Relaxed surfaces of Ni2Ir3Ga3 (R-3m)

Miller indices refer to the conventional cell with roughly a = 8.3 Å, c = 5.1 Å. A slab's termination, or an adsorbate's site, needn't be the most stable one. Unless it was free, the lattice is the bulk crystal's, which may come from another functional.

A (10-11) slab (18 Ga, 18 Ir and 12 Ni atoms), relaxed in r2SCAN with the first 24 atoms held:
48
Lattice="5.139 0 0 1.709 9.6889 0 0 0 24.8024" pbc="T T F"
Ga 3.415 1.222 5.744
Ga 5.153 3.625 5.744
Ga 1.7 6.066 5.744
Ga 3.438 8.469 5.744
Ir 0.846 1.195 6.009
Ir 4.27 6.04 6.009
Ni 2.558 3.614 6.116
Ni 5.982 8.459 6.116
Ga 0.022 0.03 8.021
Ni 1.697 2.398 8.034
Ir 4.262 2.44 8.026
Ir 0.88 4.83 8.025
Ga 3.446 4.874 8.021
Ni 5.121 7.242 8.034
Ir 2.547 7.285 8.026
Ir 4.305 9.675 8.025
Ni 0.86 1.217 10.103
Ga 3.43 1.217 10.103
Ir 2.573 3.64 10.103
Ga 5.142 3.64 10.103
Ga 1.715 6.062 10.103
Ni 4.285 6.062 10.103
Ga 3.427 8.484 10.103
Ir 5.997 8.484 10.103
Ni 0.015 0.018 12.213
Ir 2.581 0.007 12.201
Ga 1.717 2.428 12.214
Ir 4.286 2.433 12.2
Ir 0.866 4.851 12.201
Ni 3.439 4.862 12.213
Ir 2.571 7.277 12.2
Ga 5.141 7.272 12.214
Ir 0.878 1.242 14.307
Ga 3.459 1.201 14.294
Ni 2.578 3.643 14.265
Ga 5.116 3.659 14.292
Ga 1.744 6.045 14.294
Ir 4.302 6.086 14.307
Ga 3.401 8.504 14.292
Ni 6.002 8.488 14.265
Ir 2.562 0.027 16.272
Ir 4.306 2.43 16.276
Ir 5.986 4.872 16.272
Ir 2.591 7.275 16.276
Ni 1.765 2.506 16.365
Ni 5.189 7.35 16.365
Ga 3.41 4.832 16.646
Ga 6.834 9.676 16.646

A (10-11) slab (18 Ga, 18 Ir and 12 Ni atoms), relaxed in r2SCAN with the first 24 atoms held:
48
Lattice="5.139 0 0 1.709 9.6889 0 0 0 24.8024" pbc="T T F"
Ga 3.408 4.83 5.665
Ga 6.832 9.675 5.665
Ni 1.762 2.502 5.947
Ni 5.186 7.347 5.947
Ir 2.559 0.025 6.036
Ir 4.303 2.428 6.032
Ir 5.983 4.869 6.036
Ir 2.588 7.273 6.032
Ir 0.876 1.24 8.008
Ga 3.456 1.199 8.013
Ni 2.576 3.642 8.046
Ga 5.114 3.657 8.015
Ga 1.741 6.044 8.013
Ir 4.3 6.084 8.008
Ga 3.399 8.502 8.015
Ni 6 8.486 8.046
Ni 0.006 0.008 10.103
Ir 2.576 0.008 10.103
Ga 1.718 2.431 10.103
Ir 4.288 2.431 10.103
Ir 0.86 4.853 10.103
Ni 3.43 4.853 10.103
Ir 2.573 7.275 10.103
Ga 5.142 7.275 10.103
Ni 0.85 1.207 12.188
Ga 3.416 1.219 12.223
Ir 2.574 3.643 12.184
Ga 5.147 3.628 12.223
Ga 1.701 6.063 12.223
Ni 4.274 6.051 12.188
Ga 3.432 8.473 12.223
Ir 5.999 8.488 12.184
Ga 0.019 0.024 14.281
Ni 1.694 2.393 14.264
Ir 4.258 2.437 14.289
Ir 0.879 4.825 14.29
Ga 3.443 4.869 14.281
Ni 5.118 7.238 14.264
Ir 2.543 7.281 14.289
Ir 4.303 9.669 14.29
Ni 2.556 3.609 16.189
Ni 5.98 8.453 16.189
Ir 0.844 1.191 16.293
Ir 4.268 6.035 16.293
Ga 3.414 1.215 16.57
Ga 5.148 3.62 16.57
Ga 1.699 6.06 16.57
Ga 3.433 8.464 16.57

A (10-11) slab with H2O added as an adsorbate (36 Ga, 2 H, 36 Ir, 24 Ni and 1 O atoms, net moment 0.2 μB), relaxed in r2SCAN with the first 48 atoms held:
99
Lattice="-3.43 9.6889 0 -10.2781 0 0 0 0 24.8024" pbc="T T F"
Ga -6.87 4.83 5.665
Ga -1.731 4.83 5.665
Ga -8.585 9.675 5.665
Ga -3.446 9.675 5.665
Ni -8.517 2.502 5.947
Ni -3.377 2.502 5.947
Ni -10.232 7.347 5.947
Ni -5.092 7.347 5.947
Ir -7.719 0.025 6.036
Ir -2.58 0.025 6.036
Ir -11.114 2.428 6.032
Ir -5.975 2.428 6.032
Ir -9.434 4.869 6.036
Ir -4.295 4.869 6.036
Ir -12.829 7.273 6.032
Ir -7.69 7.273 6.032
Ir -9.402 1.24 8.008
Ga -6.822 1.199 8.013
Ir -4.263 1.24 8.008
Ga -1.683 1.199 8.013
Ni -7.703 3.642 8.046
Ni -2.563 3.642 8.046
Ga -10.303 3.657 8.015
Ga -5.164 3.657 8.015
Ga -8.537 6.044 8.013
Ga -3.398 6.044 8.013
Ir -11.117 6.084 8.008
Ir -5.978 6.084 8.008
Ga -12.018 8.502 8.015
Ni -9.418 8.486 8.046
Ga -6.879 8.502 8.015
Ni -4.278 8.486 8.046
Ni -10.272 0.008 10.103
Ir -7.703 0.008 10.103
Ni -5.133 0.008 10.103
Ir -2.564 0.008 10.103
Ir -11.13 2.431 10.103
Ga -8.56 2.431 10.103
Ir -5.991 2.431 10.103
Ga -3.421 2.431 10.103
Ni -11.987 4.853 10.103
Ir -9.418 4.853 10.103
Ni -6.848 4.853 10.103
Ir -4.279 4.853 10.103
Ir -12.845 7.275 10.103
Ga -10.275 7.275 10.103
Ir -7.706 7.275 10.103
Ga -5.136 7.275 10.103
Ni -9.421 1.215 12.191
Ga -6.858 1.216 12.218
Ni -4.278 1.218 12.194
Ga -1.715 1.218 12.224
Ga -10.278 3.627 12.227
Ir -7.708 3.639 12.182
Ga -5.134 3.635 12.225
Ir -2.569 3.636 12.197
Ni -11.144 6.049 12.204
Ga -8.572 6.064 12.214
Ni -5.998 6.055 12.185
Ga -3.437 6.053 12.23
Ga -11.985 8.478 12.216
Ir -9.419 8.488 12.177
Ga -6.85 8.474 12.216
Ir -4.28 8.482 12.18
Ga -10.255 0.022 14.272
Ga -5.123 0.024 14.272
Ni -8.585 2.401 14.269
Ir -6.02 2.435 14.282
Ni -3.437 2.406 14.314
Ir -0.891 2.439 14.313
Ir -9.409 4.839 14.275
Ir -4.255 4.815 14.318
Ga -1.718 4.839 14.335
Ga -6.839 4.875 14.269
Ni -5.158 7.236 14.264
Ni -10.29 7.256 14.255
Ir -7.733 7.283 14.286
Ir -2.585 7.278 14.276
Ir -11.119 9.676 14.29
Ir -5.979 9.669 14.279
Ni -7.702 3.613 16.179
Ni -9.444 8.452 16.19
Ni -4.313 8.468 16.178
Ir -9.439 1.184 16.296
Ir -4.323 1.159 16.306
Ir -6.017 6.033 16.293
Ir -11.137 6.056 16.289
Ni -2.649 3.534 16.393
Ga -1.729 1.137 16.531
Ga -10.181 3.644 16.515
Ga -3.451 6.148 16.525
Ga -6.88 1.197 16.583
Ga -5.207 3.597 16.551
Ga -8.579 6.065 16.587
Ga -6.863 8.449 16.58
Ga -11.983 8.469 16.59
O -2.582 3.784 18.491
H -1.862 4.425 18.608
H -2.335 2.981 18.966

A (10-11) slab with H2O added as an adsorbate (36 Ga, 2 H, 36 Ir, 24 Ni and 1 O atoms, net moment 0.2 μB), relaxed in r2SCAN with the first 48 atoms held:
99
Lattice="-3.43 9.6889 0 -10.2781 0 0 0 0 24.8024" pbc="T T F"
Ga -6.863 1.222 5.744
Ga -1.724 1.222 5.744
Ga -10.264 3.625 5.744
Ga -5.125 3.625 5.744
Ga -8.578 6.066 5.744
Ga -3.439 6.066 5.744
Ga -11.979 8.469 5.744
Ga -6.84 8.469 5.744
Ir -9.432 1.195 6.009
Ir -4.293 1.195 6.009
Ir -11.147 6.04 6.009
Ir -6.008 6.04 6.009
Ni -7.72 3.614 6.116
Ni -2.581 3.614 6.116
Ni -9.435 8.459 6.116
Ni -4.296 8.459 6.116
Ga -10.256 0.03 8.021
Ga -5.117 0.03 8.021
Ni -8.581 2.398 8.034
Ir -6.016 2.44 8.026
Ni -3.442 2.398 8.034
Ir -0.877 2.44 8.026
Ir -9.398 4.83 8.025
Ir -4.259 4.83 8.025
Ga -11.971 4.874 8.021
Ga -6.832 4.874 8.021
Ni -10.296 7.242 8.034
Ni -5.157 7.242 8.034
Ir -7.731 7.285 8.026
Ir -2.592 7.285 8.026
Ir -11.113 9.675 8.025
Ir -5.974 9.675 8.025
Ni -9.418 1.217 10.103
Ga -6.848 1.217 10.103
Ni -4.279 1.217 10.103
Ga -1.709 1.217 10.103
Ga -10.275 3.64 10.103
Ir -7.706 3.64 10.103
Ga -5.136 3.64 10.103
Ir -2.567 3.64 10.103
Ni -11.133 6.062 10.103
Ga -8.563 6.062 10.103
Ni -5.994 6.062 10.103
Ga -3.424 6.062 10.103
Ga -11.99 8.484 10.103
Ir -9.421 8.484 10.103
Ga -6.851 8.484 10.103
Ir -4.282 8.484 10.103
Ni -10.261 0.022 12.229
Ir -7.695 0.009 12.199
Ni -5.123 0.018 12.21
Ir -2.558 0.007 12.194
Ir -11.127 2.437 12.199
Ga -8.556 2.432 12.227
Ir -5.993 2.433 12.2
Ga -3.42 2.428 12.21
Ir -9.412 4.847 12.204
Ni -11.977 4.864 12.207
Ni -6.842 4.859 12.218
Ir -4.274 4.851 12.196
Ir -12.848 7.277 12.193
Ga -10.277 7.271 12.211
Ir -7.709 7.276 12.197
Ga -5.138 7.273 12.208
Ga -6.816 1.193 14.296
Ir -4.256 1.244 14.296
Ga -1.667 1.19 14.279
Ir -9.383 1.26 14.33
Ni -7.709 3.627 14.324
Ni -2.564 3.645 14.257
Ga -10.305 3.656 14.303
Ga -5.161 3.664 14.284
Ga -8.53 6.042 14.287
Ga -3.393 6.042 14.286
Ir -11.117 6.085 14.297
Ir -5.974 6.089 14.298
Ga -12.03 8.507 14.28
Ni -9.417 8.481 14.263
Ga -6.879 8.506 14.284
Ni -4.283 8.477 14.269
Ir -2.58 0.033 16.264
Ir -5.982 2.447 16.263
Ir -0.879 2.426 16.269
Ir -9.408 4.869 16.268
Ir -4.284 4.873 16.269
Ir -12.826 7.271 16.269
Ir -7.693 7.286 16.27
Ir -11.123 9.675 16.264
Ni -3.41 2.495 16.372
Ni -10.232 7.317 16.371
Ni -5.092 7.353 16.372
Ga -5.146 -0.001 16.642
Ni -8.556 2.435 16.608
Ga -1.718 4.835 16.64
Ga -6.854 4.852 16.632
Ga -3.442 9.673 16.628
O -8.561 2.424 18.696
H -7.622 2.406 18.928
H -8.874 3.309 18.931

A (10-11) slab with NH3 added as an adsorbate (36 Ga, 3 H, 36 Ir, 1 N and 24 Ni atoms), relaxed in r2SCAN with the first 48 atoms held:
100
Lattice="-3.43 9.6889 0 -10.2781 0 0 0 0 24.8024" pbc="T T F"
Ga -6.87 4.83 5.665
Ga -1.731 4.83 5.665
Ga -8.585 9.675 5.665
Ga -3.446 9.675 5.665
Ni -8.517 2.502 5.947
Ni -3.377 2.502 5.947
Ni -10.232 7.347 5.947
Ni -5.092 7.347 5.947
Ir -7.719 0.025 6.036
Ir -2.58 0.025 6.036
Ir -11.114 2.428 6.032
Ir -5.975 2.428 6.032
Ir -9.434 4.869 6.036
Ir -4.295 4.869 6.036
Ir -12.829 7.273 6.032
Ir -7.69 7.273 6.032
Ir -9.402 1.24 8.008
Ga -6.822 1.199 8.013
Ir -4.263 1.24 8.008
Ga -1.683 1.199 8.013
Ni -7.703 3.642 8.046
Ni -2.563 3.642 8.046
Ga -10.303 3.657 8.015
Ga -5.164 3.657 8.015
Ga -8.537 6.044 8.013
Ga -3.398 6.044 8.013
Ir -11.117 6.084 8.008
Ir -5.978 6.084 8.008
Ga -12.018 8.502 8.015
Ni -9.418 8.486 8.046
Ga -6.879 8.502 8.015
Ni -4.278 8.486 8.046
Ni -10.272 0.008 10.103
Ir -7.703 0.008 10.103
Ni -5.133 0.008 10.103
Ir -2.564 0.008 10.103
Ir -11.13 2.431 10.103
Ga -8.56 2.431 10.103
Ir -5.991 2.431 10.103
Ga -3.421 2.431 10.103
Ni -11.987 4.853 10.103
Ir -9.418 4.853 10.103
Ni -6.848 4.853 10.103
Ir -4.279 4.853 10.103
Ir -12.845 7.275 10.103
Ga -10.275 7.275 10.103
Ir -7.706 7.275 10.103
Ga -5.136 7.275 10.103
Ni -9.428 1.203 12.165
Ga -6.862 1.213 12.211
Ni -4.287 1.218 12.193
Ga -1.718 1.22 12.214
Ga -10.277 3.625 12.211
Ir -7.7 3.648 12.188
Ga -5.143 3.643 12.22
Ir -2.583 3.648 12.192
Ni -11.133 6.052 12.188
Ga -8.56 6.058 12.22
Ni -5.995 6.064 12.221
Ga -3.428 6.065 12.217
Ga -11.986 8.476 12.214
Ir -9.406 8.475 12.19
Ga -6.847 8.483 12.218
Ir -4.289 8.475 12.2
Ni -8.599 2.376 14.232
Ga -10.245 0.048 14.263
Ga -5.116 0.03 14.277
Ir -6.034 2.438 14.273
Ni -3.451 2.41 14.271
Ir -0.893 2.447 14.282
Ir -9.396 4.815 14.273
Ga -11.973 4.877 14.276
Ir -4.288 4.855 14.302
Ni -10.287 7.238 14.268
Ni -5.155 7.25 14.332
Ir -7.703 7.267 14.303
Ir -2.587 7.29 14.286
Ir -11.104 9.663 14.279
Ir -5.975 9.684 14.286
Ga -6.835 4.872 14.36
Ni -7.773 3.546 16.172
Ni -2.572 3.622 16.189
Ni -9.439 8.473 16.187
Ni -4.261 8.515 16.193
Ir -9.43 1.2 16.291
Ir -4.298 1.186 16.301
Ir -11.156 6.035 16.3
Ga -5.098 3.582 16.468
Ga -8.63 6.08 16.47
Ir -5.994 6.065 16.476
Ga -3.406 6.084 16.507
Ga -6.839 8.509 16.509
Ga -6.871 1.206 16.582
Ga -1.718 1.242 16.573
Ga -10.279 3.616 16.583
Ga -11.966 8.485 16.573
N -6.06 5.951 18.654
H -6.659 5.182 18.932
H -5.14 5.794 19.047
H -6.431 6.803 19.059

A (10-11) slab with NH3 added as an adsorbate (36 Ga, 3 H, 36 Ir, 1 N and 24 Ni atoms), relaxed in r2SCAN with the first 48 atoms held:
100
Lattice="-3.43 9.6889 0 -10.2781 0 0 0 0 24.8024" pbc="T T F"
Ga -6.863 1.222 5.744
Ga -1.724 1.222 5.744
Ga -10.264 3.625 5.744
Ga -5.125 3.625 5.744
Ga -8.578 6.066 5.744
Ga -3.439 6.066 5.744
Ga -11.979 8.469 5.744
Ga -6.84 8.469 5.744
Ir -9.432 1.195 6.009
Ir -4.293 1.195 6.009
Ir -11.147 6.04 6.009
Ir -6.008 6.04 6.009
Ni -7.72 3.614 6.116
Ni -2.581 3.614 6.116
Ni -9.435 8.459 6.116
Ni -4.296 8.459 6.116
Ga -10.256 0.03 8.021
Ga -5.117 0.03 8.021
Ni -8.581 2.398 8.034
Ir -6.016 2.44 8.026
Ni -3.442 2.398 8.034
Ir -0.877 2.44 8.026
Ir -9.398 4.83 8.025
Ir -4.259 4.83 8.025
Ga -11.971 4.874 8.021
Ga -6.832 4.874 8.021
Ni -10.296 7.242 8.034
Ni -5.157 7.242 8.034
Ir -7.731 7.285 8.026
Ir -2.592 7.285 8.026
Ir -11.113 9.675 8.025
Ir -5.974 9.675 8.025
Ni -9.418 1.217 10.103
Ga -6.848 1.217 10.103
Ni -4.279 1.217 10.103
Ga -1.709 1.217 10.103
Ga -10.275 3.64 10.103
Ir -7.706 3.64 10.103
Ga -5.136 3.64 10.103
Ir -2.567 3.64 10.103
Ni -11.133 6.062 10.103
Ga -8.563 6.062 10.103
Ni -5.994 6.062 10.103
Ga -3.424 6.062 10.103
Ga -11.99 8.484 10.103
Ir -9.421 8.484 10.103
Ga -6.851 8.484 10.103
Ir -4.282 8.484 10.103
Ni -10.268 0.023 12.208
Ir -7.701 0.007 12.202
Ni -5.129 0.014 12.209
Ir -2.562 0.007 12.191
Ir -11.133 2.447 12.211
Ga -8.566 2.425 12.205
Ir -5.993 2.432 12.188
Ga -3.421 2.431 12.208
Ir -9.41 4.846 12.213
Ni -11.975 4.869 12.209
Ni -6.841 4.866 12.202
Ir -4.274 4.857 12.198
Ir -12.845 7.281 12.204
Ga -10.28 7.266 12.214
Ir -7.718 7.271 12.205
Ga -5.141 7.276 12.204
Ni -7.7 3.654 14.242
Ir -9.416 1.249 14.294
Ga -6.823 1.207 14.287
Ir -4.269 1.242 14.289
Ga -1.687 1.196 14.283
Ni -2.557 3.647 14.264
Ga -10.269 3.668 14.349
Ga -5.156 3.66 14.273
Ga -8.552 6.027 14.345
Ir -11.087 6.065 14.313
Ir -5.997 6.095 14.291
Ga -3.392 6.052 14.286
Ga -12.005 8.503 14.293
Ni -9.417 8.494 14.256
Ga -6.881 8.506 14.281
Ni -4.282 8.484 14.257
Ir -2.612 0.044 16.266
Ir -7.768 0.084 16.276
Ir -0.887 2.425 16.283
Ni -8.559 2.541 16.33
Ir -6.02 2.48 16.262
Ir -4.325 4.893 16.254
Ir -12.858 7.309 16.266
Ir -7.719 7.324 16.285
Ni -3.427 2.51 16.36
Ir -9.57 4.953 16.444
Ni -10.26 7.439 16.362
Ni -5.117 7.367 16.36
Ga -6.894 4.875 16.536
Ga -5.185 0.049 16.636
Ga -0.054 -0.001 16.649
Ga -1.835 4.825 16.611
N -9.334 4.67 18.6
H -8.511 4.134 18.854
H -10.144 4.184 18.97
H -9.267 5.583 19.036

A (10-11) slab with NH3 added as an adsorbate (36 Ga, 3 H, 36 Ir, 1 N and 24 Ni atoms, net moment 0.3 μB), relaxed in r2SCAN with the first 48 atoms held:
100
Lattice="-3.43 9.6889 0 -10.2781 0 0 0 0 24.8024" pbc="T T F"
Ga -6.863 1.222 5.744
Ga -1.724 1.222 5.744
Ga -10.264 3.625 5.744
Ga -5.125 3.625 5.744
Ga -8.578 6.066 5.744
Ga -3.439 6.066 5.744
Ga -11.979 8.469 5.744
Ga -6.84 8.469 5.744
Ir -9.432 1.195 6.009
Ir -4.293 1.195 6.009
Ir -11.147 6.04 6.009
Ir -6.008 6.04 6.009
Ni -7.72 3.614 6.116
Ni -2.581 3.614 6.116
Ni -9.435 8.459 6.116
Ni -4.296 8.459 6.116
Ga -10.256 0.03 8.021
Ga -5.117 0.03 8.021
Ni -8.581 2.398 8.034
Ir -6.016 2.44 8.026
Ni -3.442 2.398 8.034
Ir -0.877 2.44 8.026
Ir -9.398 4.83 8.025
Ir -4.259 4.83 8.025
Ga -11.971 4.874 8.021
Ga -6.832 4.874 8.021
Ni -10.296 7.242 8.034
Ni -5.157 7.242 8.034
Ir -7.731 7.285 8.026
Ir -2.592 7.285 8.026
Ir -11.113 9.675 8.025
Ir -5.974 9.675 8.025
Ni -9.418 1.217 10.103
Ga -6.848 1.217 10.103
Ni -4.279 1.217 10.103
Ga -1.709 1.217 10.103
Ga -10.275 3.64 10.103
Ir -7.706 3.64 10.103
Ga -5.136 3.64 10.103
Ir -2.567 3.64 10.103
Ni -11.133 6.062 10.103
Ga -8.563 6.062 10.103
Ni -5.994 6.062 10.103
Ga -3.424 6.062 10.103
Ga -11.99 8.484 10.103
Ir -9.421 8.484 10.103
Ga -6.851 8.484 10.103
Ir -4.282 8.484 10.103
Ni -10.268 0.012 12.221
Ir -7.698 0.006 12.196
Ni -5.123 0.019 12.206
Ir -2.558 0.002 12.203
Ir -11.132 2.43 12.196
Ga -8.561 2.429 12.204
Ir -5.992 2.432 12.192
Ga -3.422 2.426 12.211
Ni -11.977 4.862 12.21
Ir -9.412 4.852 12.193
Ni -6.836 4.866 12.232
Ir -4.27 4.853 12.2
Ir -12.848 7.276 12.2
Ga -10.274 7.273 12.21
Ir -7.703 7.281 12.2
Ga -5.132 7.276 12.23
Ir -9.395 1.248 14.295
Ga -6.814 1.197 14.283
Ir -4.259 1.238 14.297
Ga -1.674 1.194 14.285
Ni -7.709 3.631 14.263
Ni -2.564 3.637 14.261
Ga -10.304 3.663 14.281
Ga -5.178 3.662 14.28
Ga -8.522 6.032 14.28
Ga -3.396 6.039 14.299
Ir -11.114 6.089 14.297
Ir -5.958 6.106 14.337
Ga -12.018 8.509 14.283
Ni -9.417 8.487 14.254
Ga -6.879 8.498 14.304
Ni -4.289 8.466 14.334
Ir -7.705 0.03 16.266
Ir -2.556 0.027 16.265
Ir -11.115 2.443 16.266
Ir -5.967 2.417 16.271
Ir -4.278 4.83 16.269
Ir -9.445 4.877 16.267
Ir -12.833 7.289 16.263
Ir -7.731 7.266 16.272
Ni -8.513 2.511 16.368
Ni -3.377 2.475 16.37
Ni -10.261 7.339 16.373
Ga -10.271 0.016 16.614
Ga -6.881 4.808 16.602
Ga -1.731 4.839 16.64
Ni -5.118 7.3 16.65
Ga -8.571 9.672 16.639
N -5.168 7.242 18.655
H -4.688 6.409 18.983
H -6.134 7.202 18.968
H -4.73 8.053 19.077
